TlGaO2Cl2 (C2/c)

TlGaO2Cl2 was built from TlOCl (Pmmn; itself a constructed crystal) by replacing 50% of the Tl by Ga in an ordered pattern.

How was it computed?
r2SCAN+D3(BJ): meta-GGA DFT (our DFT code), gave the structure
G0W0@r2SCAN: many-body GW (VASP), at the r2SCAN+D3(BJ) geometry

Computing times, on virtual CPUs of a shared AMD EPYC server
Method | k-points | One run
r2SCAN+D3(BJ) (our DFT code) | 4×4×4 | 51 s on 1 CPU
r2SCAN+D3(BJ) (VASP) | 4×4×4 | not given
SCAN+rVV10 (VASP) | 4×4×4 | not given
r2SCAN+D4 (our DFT code) | 4×4×4 | 31 s on 1 CPU
DD-RSH-CAM+SOC (our DFT code) | 3×3×3 | 4.4 min on 4 CPUs
HSE06+D3(BJ) (our DFT code) | 3×3×3 | 78 s on 1 CPU
G0W0@r2SCAN (VASP) | 3×3×3 | not given
evGW@r2SCAN (VASP) | 2×2×2 | not given
G0W0+BSE (VASP) | 5×5×5 | not given
One run is the wall time to compute the 12-atom cell from scratch, at fixed geometry with those k-points, plus any analysis of its bands, orbitals and charges, which differs between methods. One run of DD-RSH-CAM+SOC (our DFT code) leaves out the run for its permittivity. Semilocal runs correct the energies, forces and stresses of HSE06+D3(BJ) (our DFT code) for a coarse k-mesh, and a single run's time leaves them out. The time of a method with +BSE in its name includes its semilocal bands and screening, but not the run whose gap it borrows.

The G0W0@r2SCAN gap is rough, as its basis and k-mesh aren't fully converged. Spin-orbit coupling is left out of the properties listed below, though the crystal holds Tl.

Where are the atoms?
The crystal is monoclinic (C2/c). Its primitive cell in extended XYZ format, in Å:
12
Lattice="-3.513 3.8396 0 -3.6003 -3.9158 0 3.5567 0.0381 8.098" pbc="T T T"
O -3.726 -2.03 0.39
O -3.388 1.953 0.39
O 1.926 0.072 7.708
O -1.926 -0.072 7.708
Cl 0.264 1.875 5.386
Cl -0.264 -1.875 5.386
Cl -5.577 0.007 2.712
Cl -1.536 -0.083 2.712
Ga 0 0 0.761
Ga -1.8 -1.958 7.337
Tl -3.557 -0.038 1.234
Tl -1.756 1.92 6.864

What does the calculation predict?
Property | Method and value
Band gap (eV) | r2SCAN+D3(BJ) gives 2.08, G0W0@r2SCAN gives 3.11
Formation energy (eV/atom) | r2SCAN+D3(BJ) gives −1.307
Volume per atom (Å³) | r2SCAN+D3(BJ) gives 18.61

In r2SCAN+D3(BJ) the gap is indirect; the valence edge is mainly O p; the conduction edge is mainly Tl s and Cl p. evGW@r2SCAN tends to overestimate gaps. The self-consistent evGW@r2SCAN in the program VASP gives a band gap of 3.64 eV. The hybrid DD-RSH-CAM+SOC in our DFT code disagrees on the band gap, giving 4.14 eV. rVV10 in our DFT code disagrees on the band gap, giving 1.19 eV. Excitons were added by the Bethe-Salpeter equation (G0W0+BSE, in VASP), on r2SCAN bands moved rigidly to the gap of G0W0@r2SCAN. The equation's k-mesh and limited bands can put its refractive index 5% off, or 10% near the absorption edge. Too narrow a borrowed gap puts the excitons too low by as much, and an index too high. In G0W0+BSE, the mean refractive index at 589 nm is 2.21.

What is known of its stability?
At 0 K, r2SCAN+D3(BJ) finds no imaginary vibration at the zone centre. Its r2SCAN+D3(BJ) energy of mixing from TlOCl and GaOCl in the Pmmn structure is +16 meV/atom.